Relaxed structures from a DFT study of the ligand transfer F* + SnCl4 → Cl* + SnFCl3, which hands Cl to a top Zn atom (originally bonded to 4 F and 1 O) on fluorinated wurtzite ZnO(10-10), with 11.9 F per nm²

They can include metastable forms and reference structures, such as a clean host or a free molecule. Learned potentials proposed many of the starting structures, and made any amorphous part.

A slab (Cl4F32O48SnZn64), relaxed in r2SCAN+rVV10 with the first 72 atoms held:
149
Lattice="12.232 0 0 -5.4269 10.9622 0 0 0 32.5" pbc="T T F"
F 7.604 2.604 6
F 3.189 5.344 6
F -1.225 8.085 6
F 6.592 10.825 6
F 5.708 0.108 6.566
F 1.293 2.848 6.566
F 9.11 5.589 6.566
F 4.696 8.329 6.566
Zn 0.763 1.065 7.164
Zn 8.58 3.806 7.164
Zn 4.166 6.546 7.164
Zn -0.249 9.287 7.164
Zn 6.806 1.475 7.353
Zn 2.391 4.216 7.353
Zn -2.023 6.957 7.353
Zn 5.794 9.697 7.353
O 2.419 0.333 7.753
O 10.237 3.073 7.753
O 5.822 5.814 7.753
O 1.407 8.554 7.753
F 8.484 0.379 7.923
F 4.069 3.119 7.923
F -0.345 5.86 7.923
F 7.472 8.6 7.923
O 11.643 0.29 8.563
Zn 10.093 1.431 8.645
O 7.228 3.031 8.563
Zn 5.678 4.171 8.645
O 2.813 5.771 8.563
Zn 1.264 6.912 8.645
O -1.601 8.512 8.563
Zn -3.151 9.652 8.645
Zn 3.641 1.34 8.679
Zn -0.774 4.081 8.679
Zn 7.043 6.822 8.679
Zn 2.629 9.562 8.679
F 5.519 0.695 8.988
F 1.105 3.436 8.988
F 8.922 6.176 8.988
F 4.507 8.917 8.988
Zn 12.2 0.006 10.413
Zn 7.785 2.747 10.413
Zn 3.371 5.487 10.413
Zn -1.044 8.228 10.413
O 9.46 1.704 10.505
O 5.045 4.444 10.505
O 0.63 7.185 10.505
O -3.784 9.925 10.505
O 3.331 1.725 10.573
O -1.083 4.466 10.573
O 6.734 7.206 10.573
O 2.319 9.947 10.573
Zn 6.114 0.017 10.766
Zn 1.699 2.757 10.766
Zn -2.716 5.498 10.766
Zn 5.102 8.238 10.766
Zn 9.171 0.023 11.44
Zn 10.832 2.724 11.447
Zn 4.756 2.763 11.44
Zn 0.342 5.504 11.44
Zn 6.417 5.465 11.447
Zn -4.073 8.244 11.44
Zn 2.002 8.205 11.447
Zn -2.412 10.946 11.447
O 0.27 1.677 11.48
O 6.446 1.766 11.519
O 8.087 4.417 11.48
O 2.031 4.507 11.519
O -2.384 7.247 11.519
O 3.673 7.158 11.48
O -0.742 9.898 11.48
O 5.433 9.988 11.519
O 2.479 0.3 13.334
O 8.619 0.347 13.287
Zn 0.805 1.336 13.342
O 4.233 3.157 13.312
Zn 8.61 4.056 13.35
O 5.888 5.765 13.339
Zn 4.225 6.826 13.334
O 1.464 8.509 13.315
O 7.627 8.588 13.293
Zn -0.186 9.58 13.346
Zn 6.985 1.434 13.388
O 10.305 3.02 13.362
Zn 2.544 4.17 13.402
O -0.148 5.83 13.351
Zn -1.805 6.889 13.361
Zn 5.977 9.644 13.37
Zn 3.908 1.397 14.041
Zn 7.348 6.826 14.03
Zn -0.504 4.092 14.112
Zn 2.874 9.595 14.096
O 5.547 0.366 14.21
O 9.004 5.81 14.193
O 4.545 8.588 14.207
O 11.671 0.363 14.345
O 1.13 3.043 14.287
O 2.847 5.868 14.301
O -1.535 8.557 14.302
Zn 9.95 1.335 14.393
O 7.266 3.088 14.353
Zn 1.166 6.889 14.423
Zn -3.226 9.557 14.351
Zn 5.588 4.105 14.452
F 3.41 2.046 15.848
F 6.702 7.29 15.841
F 1.96 9.818 15.857
F -1.057 4.713 15.985
Zn 0.094 0.008 16.126
Zn 5.748 0.066 16.134
O 9.17 1.327 16.129
Zn 9.267 5.47 16.091
Zn 4.935 8.154 16.065
O -3.852 9.744 16.15
Zn 1.535 2.705 16.176
Zn 7.961 2.758 16.238
Zn 3.524 5.59 16.154
Zn -1.032 8.458 16.211
O 5.047 4.446 16.311
O 0.567 7.314 16.291
F 1.798 4.63 16.501
F -2.558 7.258 16.824
F 6.268 1.776 16.92
F 5.41 9.871 16.915
O 8.077 4.443 17.016
O 3.644 7.249 17.015
O -1.017 10.128 17.035
O 0.925 1.303 17.285
Zn 0.148 5.704 17.302
Zn 2.043 8.191 17.313
Zn 8.038 8.375 17.494
Zn 9.257 0.121 17.554
Zn 4.693 2.939 17.588
Zn 6.469 5.252 17.617
Zn -2.69 10.96 17.559
F 7.015 6.996 18.311
F 2.671 9.771 18.3
F 3.555 1.645 18.356
F 0.502 3.804 18.374
F 10.495 0.959 18.787
Zn -0.04 1.832 18.832
F 1.413 6.361 18.813
F -3.634 9.722 18.778
F 5.699 3.989 18.86
Cl -1.358 5.715 19.171
Cl 3.023 4.21 20.204
Sn 0.81 4.904 20.177
Cl -0.079 2.669 20.945
Cl 0.53 6.098 22.127

A slab (Cl4F32O48SnZn64), relaxed in r2SCAN+rVV10 with the first 72 atoms held:
149
Lattice="12.232 0 0 -5.4269 10.9622 0 0 0 32.5" pbc="T T F"
F 7.604 2.604 6
F 3.189 5.344 6
F -1.225 8.085 6
F 6.592 10.825 6
F 5.708 0.108 6.566
F 1.293 2.848 6.566
F 9.11 5.589 6.566
F 4.696 8.329 6.566
Zn 0.763 1.065 7.164
Zn 8.58 3.806 7.164
Zn 4.166 6.546 7.164
Zn -0.249 9.287 7.164
Zn 6.806 1.475 7.353
Zn 2.391 4.216 7.353
Zn -2.023 6.957 7.353
Zn 5.794 9.697 7.353
O 2.419 0.333 7.753
O 10.237 3.073 7.753
O 5.822 5.814 7.753
O 1.407 8.554 7.753
F 8.484 0.379 7.923
F 4.069 3.119 7.923
F -0.345 5.86 7.923
F 7.472 8.6 7.923
O 11.643 0.29 8.563
Zn 10.093 1.431 8.645
O 7.228 3.031 8.563
Zn 5.678 4.171 8.645
O 2.813 5.771 8.563
Zn 1.264 6.912 8.645
O -1.601 8.512 8.563
Zn -3.151 9.652 8.645
Zn 3.641 1.34 8.679
Zn -0.774 4.081 8.679
Zn 7.043 6.822 8.679
Zn 2.629 9.562 8.679
F 5.519 0.695 8.988
F 1.105 3.436 8.988
F 8.922 6.176 8.988
F 4.507 8.917 8.988
Zn 12.2 0.006 10.413
Zn 7.785 2.747 10.413
Zn 3.371 5.487 10.413
Zn -1.044 8.228 10.413
O 9.46 1.704 10.505
O 5.045 4.444 10.505
O 0.63 7.185 10.505
O -3.784 9.925 10.505
O 3.331 1.725 10.573
O -1.083 4.466 10.573
O 6.734 7.206 10.573
O 2.319 9.947 10.573
Zn 6.114 0.017 10.766
Zn 1.699 2.757 10.766
Zn -2.716 5.498 10.766
Zn 5.102 8.238 10.766
Zn 9.171 0.023 11.44
Zn 10.832 2.724 11.447
Zn 4.756 2.763 11.44
Zn 0.342 5.504 11.44
Zn 6.417 5.465 11.447
Zn -4.073 8.244 11.44
Zn 2.002 8.205 11.447
Zn -2.412 10.946 11.447
O 0.27 1.677 11.48
O 6.446 1.766 11.519
O 8.087 4.417 11.48
O 2.031 4.507 11.519
O -2.384 7.247 11.519
O 3.673 7.158 11.48
O -0.742 9.898 11.48
O 5.433 9.988 11.519
O 2.486 0.286 13.345
O 8.666 0.395 13.303
Zn 0.796 1.308 13.34
O 10.297 3.037 13.339
O 4.25 3.129 13.311
Zn 8.611 4.066 13.348
O 5.884 5.769 13.345
O -0.151 5.878 13.316
Zn 4.205 6.81 13.342
O 1.468 8.515 13.348
O 7.656 8.613 13.308
Zn 6.983 1.408 13.379
Zn 2.571 4.149 13.376
Zn -1.835 6.888 13.373
Zn -0.215 9.553 13.351
Zn 5.979 9.635 13.373
Zn -0.489 4.114 14.029
Zn 7.316 6.859 14.041
Zn 2.907 9.601 14.038
Zn 3.913 1.379 14.06
O 5.549 0.341 14.219
O 1.135 3.062 14.185
O 8.953 5.825 14.2
O 4.544 8.565 14.201
O 11.673 0.333 14.344
O 7.259 3.075 14.338
O 2.849 5.824 14.316
O -1.562 8.55 14.341
Zn 9.996 1.372 14.423
Zn 5.579 4.103 14.435
Zn 1.176 6.856 14.45
Zn -3.242 9.585 14.429
F 3.315 2.047 15.84
F -1.108 4.8 15.799
F 6.729 7.523 15.827
F 2.321 10.303 15.803
Zn 1.429 2.667 16.081
Zn 9.239 5.453 16.095
Zn 4.852 8.185 16.093
Zn 0.434 10.934 16.121
Zn 0.072 0.05 16.2
Zn 7.888 2.806 16.197
Zn 3.487 5.528 16.167
Zn -0.93 8.282 16.194
O 9.441 1.669 16.269
O 5.021 4.384 16.291
O 0.624 7.145 16.322
O -3.807 9.87 16.275
F 1.783 4.521 16.663
F 6.279 1.746 16.894
F -2.544 7.216 16.883
F 5.252 9.957 16.883
O 3.622 7.188 17.021
O 0.226 1.704 17.073
O 8.037 4.462 17.059
O -0.78 9.93 17.063
Zn 0.16 5.524 17.39
Zn 9.007 0.104 17.455
Zn 4.605 2.848 17.527
Zn 8.014 8.311 17.478
Zn 10.797 2.419 17.67
Zn 6.386 5.182 17.673
Zn 2.012 7.915 17.703
Zn -2.439 10.638 17.667
F -0.965 4.226 18.236
F 2.399 9.753 18.216
F 3.541 1.44 18.268
F 6.894 6.969 18.264
F 9.85 1.181 18.819
F -3.393 9.42 18.828
F 5.474 3.956 18.851
F 1.025 6.575 18.851
Cl 2.186 3.892 19.599
Cl 3.315 7.603 20.315
Sn 1.928 5.819 20.894
Cl -0.229 6.278 21.545
Cl 2.936 5.14 22.864

A slab (Cl4F32O48SnZn64), relaxed in r2SCAN+rVV10 with the first 72 atoms held:
149
Lattice="12.232 0 0 -5.4269 10.9622 0 0 0 32.5" pbc="T T F"
F 7.604 2.604 6
F 3.189 5.344 6
F -1.225 8.085 6
F 6.592 10.825 6
F 5.708 0.108 6.566
F 1.293 2.848 6.566
F 9.11 5.589 6.566
F 4.696 8.329 6.566
Zn 0.763 1.065 7.164
Zn 8.58 3.806 7.164
Zn 4.166 6.546 7.164
Zn -0.249 9.287 7.164
Zn 6.806 1.475 7.353
Zn 2.391 4.216 7.353
Zn -2.023 6.957 7.353
Zn 5.794 9.697 7.353
O 2.419 0.333 7.753
O 10.237 3.073 7.753
O 5.822 5.814 7.753
O 1.407 8.554 7.753
F 8.484 0.379 7.923
F 4.069 3.119 7.923
F -0.345 5.86 7.923
F 7.472 8.6 7.923
O 11.643 0.29 8.563
Zn 10.093 1.431 8.645
O 7.228 3.031 8.563
Zn 5.678 4.171 8.645
O 2.813 5.771 8.563
Zn 1.264 6.912 8.645
O -1.601 8.512 8.563
Zn -3.151 9.652 8.645
Zn 3.641 1.34 8.679
Zn -0.774 4.081 8.679
Zn 7.043 6.822 8.679
Zn 2.629 9.562 8.679
F 5.519 0.695 8.988
F 1.105 3.436 8.988
F 8.922 6.176 8.988
F 4.507 8.917 8.988
Zn 12.2 0.006 10.413
Zn 7.785 2.747 10.413
Zn 3.371 5.487 10.413
Zn -1.044 8.228 10.413
O 9.46 1.704 10.505
O 5.045 4.444 10.505
O 0.63 7.185 10.505
O -3.784 9.925 10.505
O 3.331 1.725 10.573
O -1.083 4.466 10.573
O 6.734 7.206 10.573
O 2.319 9.947 10.573
Zn 6.114 0.017 10.766
Zn 1.699 2.757 10.766
Zn -2.716 5.498 10.766
Zn 5.102 8.238 10.766
Zn 9.171 0.023 11.44
Zn 10.832 2.724 11.447
Zn 4.756 2.763 11.44
Zn 0.342 5.504 11.44
Zn 6.417 5.465 11.447
Zn -4.073 8.244 11.44
Zn 2.002 8.205 11.447
Zn -2.412 10.946 11.447
O 0.27 1.677 11.48
O 6.446 1.766 11.519
O 8.087 4.417 11.48
O 2.031 4.507 11.519
O -2.384 7.247 11.519
O 3.673 7.158 11.48
O -0.742 9.898 11.48
O 5.433 9.988 11.519
O 2.483 0.292 13.341
O 8.661 0.392 13.305
Zn 0.801 1.329 13.347
O 10.306 3.038 13.347
O 4.244 3.134 13.308
Zn 8.611 4.051 13.34
O 5.878 5.77 13.341
O -0.152 5.876 13.321
Zn 4.191 6.798 13.346
O 1.473 8.509 13.35
O 7.665 8.612 13.306
Zn -0.205 9.552 13.346
Zn 6.983 1.411 13.377
Zn 2.562 4.153 13.382
Zn -1.836 6.892 13.376
Zn 5.987 9.628 13.365
Zn 7.321 6.854 14.027
Zn 2.91 9.599 14.039
Zn 3.91 1.382 14.052
Zn -0.502 4.127 14.068
O 5.548 0.345 14.211
O 1.128 3.079 14.218
O 8.952 5.81 14.175
O 4.545 8.561 14.186
O 11.67 0.335 14.318
O 7.264 3.07 14.346
O 2.836 5.821 14.343
O -1.539 8.55 14.342
Zn 9.997 1.369 14.416
Zn 5.583 4.103 14.426
Zn -3.222 9.578 14.419
Zn 1.162 6.859 14.459
F 3.323 2.044 15.834
F -1.107 4.861 15.836
F 6.74 7.515 15.811
F 2.296 10.251 15.82
Zn 1.435 2.696 16.119
Zn 9.209 5.44 16.074
Zn 4.874 8.172 16.068
Zn 0.414 10.931 16.106
Zn 0.082 0.034 16.155
Zn 7.904 2.794 16.205
Zn 3.473 5.515 16.196
Zn -0.95 8.29 16.224
O 9.447 1.641 16.269
O 5.026 4.381 16.273
O 0.63 7.167 16.346
O -3.794 9.876 16.253
F -2.651 7.27 16.708
F 1.821 4.495 16.82
F 6.29 1.732 16.894
F 5.267 9.947 16.859
O 3.683 7.178 17.039
O 0.27 1.65 17.073
O 8.035 4.451 17.07
O -0.801 9.953 17.071
Zn 9.022 0.077 17.446
Zn 4.615 2.832 17.486
Zn 0.129 5.589 17.482
Zn 7.988 8.335 17.465
Zn 2.042 7.936 17.598
Zn 10.837 2.338 17.677
Zn 6.375 5.18 17.665
Zn -2.467 10.676 17.656
F -0.807 4.083 18.239
F 2.479 9.699 18.243
F 3.502 1.486 18.27
F 6.898 6.965 18.251
F 9.849 1.147 18.827
F 5.423 3.964 18.83
F 1.488 6.405 18.818
F -3.443 9.465 18.814
Cl -1.259 6.924 19.237
Sn 0.503 6.507 20.824
Cl 1.248 4.333 20.943
Cl 1.95 8.287 21.057
Cl -0.82 6.692 22.716

A slab (Cl4F32O48SnZn64), relaxed in r2SCAN+rVV10 with the first 72 atoms held:
149
Lattice="12.232 0 0 -5.4269 10.9622 0 0 0 32.5" pbc="T T F"
F 7.604 2.604 6
F 3.189 5.344 6
F -1.225 8.085 6
F 6.592 10.825 6
F 5.708 0.108 6.566
F 1.293 2.848 6.566
F 9.11 5.589 6.566
F 4.696 8.329 6.566
Zn 0.763 1.065 7.164
Zn 8.58 3.806 7.164
Zn 4.166 6.546 7.164
Zn -0.249 9.287 7.164
Zn 6.806 1.475 7.353
Zn 2.391 4.216 7.353
Zn -2.023 6.957 7.353
Zn 5.794 9.697 7.353
O 2.419 0.333 7.753
O 10.237 3.073 7.753
O 5.822 5.814 7.753
O 1.407 8.554 7.753
F 8.484 0.379 7.923
F 4.069 3.119 7.923
F -0.345 5.86 7.923
F 7.472 8.6 7.923
O 11.643 0.29 8.563
Zn 10.093 1.431 8.645
O 7.228 3.031 8.563
Zn 5.678 4.171 8.645
O 2.813 5.771 8.563
Zn 1.264 6.912 8.645
O -1.601 8.512 8.563
Zn -3.151 9.652 8.645
Zn 3.641 1.34 8.679
Zn -0.774 4.081 8.679
Zn 7.043 6.822 8.679
Zn 2.629 9.562 8.679
F 5.519 0.695 8.988
F 1.105 3.436 8.988
F 8.922 6.176 8.988
F 4.507 8.917 8.988
Zn 12.2 0.006 10.413
Zn 7.785 2.747 10.413
Zn 3.371 5.487 10.413
Zn -1.044 8.228 10.413
O 9.46 1.704 10.505
O 5.045 4.444 10.505
O 0.63 7.185 10.505
O -3.784 9.925 10.505
O 3.331 1.725 10.573
O -1.083 4.466 10.573
O 6.734 7.206 10.573
O 2.319 9.947 10.573
Zn 6.114 0.017 10.766
Zn 1.699 2.757 10.766
Zn -2.716 5.498 10.766
Zn 5.102 8.238 10.766
Zn 9.171 0.023 11.44
Zn 10.832 2.724 11.447
Zn 4.756 2.763 11.44
Zn 0.342 5.504 11.44
Zn 6.417 5.465 11.447
Zn -4.073 8.244 11.44
Zn 2.002 8.205 11.447
Zn -2.412 10.946 11.447
O 0.27 1.677 11.48
O 6.446 1.766 11.519
O 8.087 4.417 11.48
O 2.031 4.507 11.519
O -2.384 7.247 11.519
O 3.673 7.158 11.48
O -0.742 9.898 11.48
O 5.433 9.988 11.519
O 2.484 0.294 13.339
O 8.623 0.351 13.293
Zn 0.8 1.314 13.326
O 4.241 3.158 13.313
O -0.15 5.823 13.347
O 5.889 5.761 13.343
Zn 4.229 6.83 13.341
O 1.471 8.516 13.31
O 7.624 8.586 13.293
Zn 6.985 1.439 13.392
O 10.303 3.03 13.368
Zn 8.603 4.06 13.355
Zn 2.56 4.177 13.388
Zn -1.803 6.883 13.356
Zn -0.18 9.583 13.352
Zn 5.966 9.631 13.369
Zn 3.922 1.394 14.031
Zn 7.339 6.827 14.039
Zn -0.511 4.099 14.13
Zn 2.87 9.603 14.112
O 5.554 0.365 14.219
O 1.127 3.044 14.219
O 9.004 5.817 14.207
O 4.539 8.59 14.228
O 11.667 0.354 14.336
O 2.861 5.859 14.309
O -1.529 8.545 14.299
Zn -3.213 9.543 14.341
Zn 9.952 1.342 14.401
O 7.258 3.096 14.359
Zn 1.179 6.885 14.397
Zn 5.574 4.108 14.484
F 3.451 2.044 15.846
F 6.695 7.302 15.85
F 1.939 9.829 15.865
F -1.043 4.746 16.046
O 9.185 1.366 16.14
Zn 1.57 2.651 16.061
Zn 9.262 5.478 16.097
Zn 4.923 8.159 16.095
Zn -5.3 10.917 16.091
Zn 5.73 0.118 16.164
Zn 7.93 2.765 16.25
Zn 3.501 5.588 16.183
O 0.589 7.28 16.244
Zn -1.001 8.417 16.199
O -3.822 9.694 16.151
O 5.031 4.46 16.34
F 1.735 4.576 16.431
F 6.236 1.827 16.93
F 5.425 9.887 16.936
O 8.083 4.451 17.035
F -2.467 7.192 16.962
O 3.606 7.26 17.018
O -0.991 10.082 17.026
O 0.96 1.298 17.186
Zn 0.285 5.648 17.287
Zn 2.03 8.259 17.313
Zn 8.074 8.343 17.506
Zn 9.315 0.19 17.58
Zn 6.466 5.24 17.639
Zn -2.656 10.92 17.558
Zn 4.593 3.02 17.698
F 7.027 6.99 18.321
F 2.73 9.836 18.296
F 3.645 1.536 18.371
F 0.166 3.947 18.552
F 2.786 4.171 18.727
F 10.539 1.084 18.82
Zn 0.038 1.816 18.756
F -3.639 9.719 18.777
F 5.676 4.042 18.92
Cl 1.026 6.784 19.198
Sn 1.518 4.42 20.235
Cl 1.365 1.966 20.568
Cl -0.438 4.765 21.453
Cl 3.189 5.029 21.697

A slab (Cl4F32O48SnZn64), relaxed in r2SCAN+rVV10 with the first 72 atoms held:
149
Lattice="12.232 0 0 -5.4269 10.9622 0 0 0 32.5" pbc="T T F"
F 7.604 2.604 6
F 3.189 5.344 6
F -1.225 8.085 6
F 6.592 10.825 6
F 5.708 0.108 6.566
F 1.293 2.848 6.566
F 9.11 5.589 6.566
F 4.696 8.329 6.566
Zn 0.763 1.065 7.164
Zn 8.58 3.806 7.164
Zn 4.166 6.546 7.164
Zn -0.249 9.287 7.164
Zn 6.806 1.475 7.353
Zn 2.391 4.216 7.353
Zn -2.023 6.957 7.353
Zn 5.794 9.697 7.353
O 2.419 0.333 7.753
O 10.237 3.073 7.753
O 5.822 5.814 7.753
O 1.407 8.554 7.753
F 8.484 0.379 7.923
F 4.069 3.119 7.923
F -0.345 5.86 7.923
F 7.472 8.6 7.923
O 11.643 0.29 8.563
Zn 10.093 1.431 8.645
O 7.228 3.031 8.563
Zn 5.678 4.171 8.645
O 2.813 5.771 8.563
Zn 1.264 6.912 8.645
O -1.601 8.512 8.563
Zn -3.151 9.652 8.645
Zn 3.641 1.34 8.679
Zn -0.774 4.081 8.679
Zn 7.043 6.822 8.679
Zn 2.629 9.562 8.679
F 5.519 0.695 8.988
F 1.105 3.436 8.988
F 8.922 6.176 8.988
F 4.507 8.917 8.988
Zn 12.2 0.006 10.413
Zn 7.785 2.747 10.413
Zn 3.371 5.487 10.413
Zn -1.044 8.228 10.413
O 9.46 1.704 10.505
O 5.045 4.444 10.505
O 0.63 7.185 10.505
O -3.784 9.925 10.505
O 3.331 1.725 10.573
O -1.083 4.466 10.573
O 6.734 7.206 10.573
O 2.319 9.947 10.573
Zn 6.114 0.017 10.766
Zn 1.699 2.757 10.766
Zn -2.716 5.498 10.766
Zn 5.102 8.238 10.766
Zn 9.171 0.023 11.44
Zn 10.832 2.724 11.447
Zn 4.756 2.763 11.44
Zn 0.342 5.504 11.44
Zn 6.417 5.465 11.447
Zn -4.073 8.244 11.44
Zn 2.002 8.205 11.447
Zn -2.412 10.946 11.447
O 0.27 1.677 11.48
O 6.446 1.766 11.519
O 8.087 4.417 11.48
O 2.031 4.507 11.519
O -2.384 7.247 11.519
O 3.673 7.158 11.48
O -0.742 9.898 11.48
O 5.433 9.988 11.519
O 2.48 0.302 13.333
O 8.618 0.345 13.287
Zn 0.805 1.336 13.342
O 4.234 3.157 13.312
Zn 8.609 4.055 13.349
O 5.889 5.766 13.34
Zn 4.225 6.826 13.334
O 1.463 8.509 13.314
O 7.629 8.591 13.293
Zn -0.186 9.579 13.346
Zn 6.984 1.432 13.388
O 10.304 3.019 13.361
Zn 2.545 4.168 13.402
O -0.149 5.83 13.35
Zn -1.807 6.89 13.362
Zn 5.978 9.645 13.371
Zn 3.91 1.397 14.043
Zn 7.348 6.829 14.028
Zn -0.505 4.092 14.11
Zn 2.873 9.594 14.097
O 5.548 0.364 14.212
O 9.001 5.809 14.192
O 4.545 8.589 14.206
O 11.671 0.364 14.346
O 1.129 3.044 14.287
O 2.848 5.866 14.301
O -1.537 8.558 14.301
Zn 9.949 1.334 14.392
O 7.267 3.087 14.354
Zn 1.167 6.888 14.421
Zn -3.226 9.561 14.354
Zn 5.589 4.104 14.452
F 3.408 2.044 15.849
F 6.709 7.313 15.838
F 1.964 9.812 15.86
F -1.064 4.711 15.982
Zn 0.092 0.016 16.13
Zn 5.754 0.057 16.135
O 9.168 1.322 16.128
Zn 9.258 5.468 16.089
Zn 4.931 8.157 16.066
Zn 1.532 2.703 16.175
Zn 7.961 2.754 16.238
Zn 3.526 5.588 16.154
Zn -1.03 8.453 16.21
O -3.847 9.758 16.154
O 5.048 4.442 16.311
O 0.568 7.309 16.288
F 1.805 4.625 16.507
F -2.565 7.258 16.815
F 6.267 1.772 16.917
F 5.411 9.873 16.918
O 8.077 4.437 17.02
O 3.646 7.246 17.017
O -1.009 10.12 17.04
O 0.91 1.314 17.292
Zn 0.143 5.7 17.294
Zn 2.04 8.178 17.329
Zn 8.032 8.373 17.486
Zn 9.252 0.116 17.554
Zn 4.687 2.93 17.582
Zn 6.466 5.241 17.624
Zn -2.686 10.947 17.563
F 7.01 6.99 18.304
F 2.671 9.764 18.305
F 3.554 1.632 18.354
F 0.47 3.827 18.365
F 10.479 0.963 18.793
Zn -0.063 1.851 18.829
F 1.41 6.382 18.804
F -3.63 9.707 18.778
F 5.69 3.976 18.86
Cl -1.361 5.757 19.179
Cl 3.003 4.207 20.174
Sn 0.798 4.927 20.173
Cl -0.104 2.7 20.94
Cl 0.555 6.127 22.124

A slab (Cl4F32O48SnZn64), relaxed in r2SCAN+rVV10 with the first 72 atoms held:
149
Lattice="12.232 0 0 -5.4269 10.9622 0 0 0 32.5" pbc="T T F"
F 7.604 2.604 6
F 3.189 5.344 6
F -1.225 8.085 6
F 6.592 10.825 6
F 5.708 0.108 6.566
F 1.293 2.848 6.566
F 9.11 5.589 6.566
F 4.696 8.329 6.566
Zn 0.763 1.065 7.164
Zn 8.58 3.806 7.164
Zn 4.166 6.546 7.164
Zn -0.249 9.287 7.164
Zn 6.806 1.475 7.353
Zn 2.391 4.216 7.353
Zn -2.023 6.957 7.353
Zn 5.794 9.697 7.353
O 2.419 0.333 7.753
O 10.237 3.073 7.753
O 5.822 5.814 7.753
O 1.407 8.554 7.753
F 8.484 0.379 7.923
F 4.069 3.119 7.923
F -0.345 5.86 7.923
F 7.472 8.6 7.923
O 11.643 0.29 8.563
Zn 10.093 1.431 8.645
O 7.228 3.031 8.563
Zn 5.678 4.171 8.645
O 2.813 5.771 8.563
Zn 1.264 6.912 8.645
O -1.601 8.512 8.563
Zn -3.151 9.652 8.645
Zn 3.641 1.34 8.679
Zn -0.774 4.081 8.679
Zn 7.043 6.822 8.679
Zn 2.629 9.562 8.679
F 5.519 0.695 8.988
F 1.105 3.436 8.988
F 8.922 6.176 8.988
F 4.507 8.917 8.988
Zn 12.2 0.006 10.413
Zn 7.785 2.747 10.413
Zn 3.371 5.487 10.413
Zn -1.044 8.228 10.413
O 9.46 1.704 10.505
O 5.045 4.444 10.505
O 0.63 7.185 10.505
O -3.784 9.925 10.505
O 3.331 1.725 10.573
O -1.083 4.466 10.573
O 6.734 7.206 10.573
O 2.319 9.947 10.573
Zn 6.114 0.017 10.766
Zn 1.699 2.757 10.766
Zn -2.716 5.498 10.766
Zn 5.102 8.238 10.766
Zn 9.171 0.023 11.44
Zn 10.832 2.724 11.447
Zn 4.756 2.763 11.44
Zn 0.342 5.504 11.44
Zn 6.417 5.465 11.447
Zn -4.073 8.244 11.44
Zn 2.002 8.205 11.447
Zn -2.412 10.946 11.447
O 0.27 1.677 11.48
O 6.446 1.766 11.519
O 8.087 4.417 11.48
O 2.031 4.507 11.519
O -2.384 7.247 11.519
O 3.673 7.158 11.48
O -0.742 9.898 11.48
O 5.433 9.988 11.519
O 2.486 0.286 13.345
O 8.666 0.395 13.303
Zn 0.796 1.308 13.34
O 10.297 3.037 13.339
O 4.25 3.128 13.311
Zn 8.611 4.065 13.348
O 5.884 5.769 13.345
O -0.151 5.878 13.316
Zn 4.205 6.81 13.341
O 1.468 8.515 13.349
O 7.656 8.613 13.308
Zn 6.983 1.408 13.378
Zn 2.571 4.149 13.376
Zn -1.836 6.888 13.373
Zn -0.215 9.553 13.351
Zn 5.98 9.635 13.373
Zn -0.489 4.114 14.028
Zn 7.316 6.859 14.041
Zn 2.907 9.601 14.039
Zn 3.913 1.379 14.06
O 5.549 0.341 14.219
O 1.135 3.062 14.186
O 8.953 5.824 14.201
O 4.544 8.565 14.201
O 11.674 0.333 14.344
O 7.26 3.074 14.338
O 2.849 5.823 14.315
O -1.562 8.55 14.341
Zn 9.996 1.372 14.423
Zn 5.58 4.103 14.434
Zn 1.176 6.856 14.45
Zn -3.242 9.584 14.429
F 3.314 2.045 15.841
F -1.108 4.801 15.799
F 6.73 7.524 15.827
F 2.32 10.302 15.805
Zn 1.429 2.667 16.081
Zn 9.238 5.452 16.096
Zn 4.854 8.186 16.092
Zn 0.434 10.934 16.121
Zn 0.072 0.051 16.201
Zn 7.887 2.806 16.197
Zn 3.488 5.526 16.164
Zn -0.929 8.281 16.194
O 9.44 1.668 16.269
O 5.022 4.382 16.289
O 0.625 7.144 16.324
O -3.806 9.871 16.276
F 1.786 4.52 16.667
F 6.278 1.746 16.895
F -2.544 7.215 16.882
F 5.253 9.958 16.884
O 3.625 7.187 17.017
O 0.224 1.705 17.073
O 8.034 4.463 17.059
O -0.779 9.929 17.063
Zn 0.161 5.523 17.389
Zn 9.007 0.103 17.456
Zn 4.604 2.848 17.527
Zn 8.014 8.311 17.478
Zn 10.795 2.42 17.67
Zn 6.384 5.182 17.673
Zn 2.016 7.911 17.704
Zn -2.438 10.637 17.667
F -0.969 4.228 18.235
F 2.406 9.747 18.218
F 3.542 1.439 18.269
F 6.893 6.97 18.264
F 9.844 1.186 18.819
F -3.39 9.418 18.829
F 5.467 3.961 18.851
F 1.033 6.567 18.851
Cl 2.168 3.871 19.61
Cl 3.336 7.573 20.307
Sn 1.932 5.807 20.894
Cl -0.219 6.292 21.549
Cl 2.936 5.126 22.867
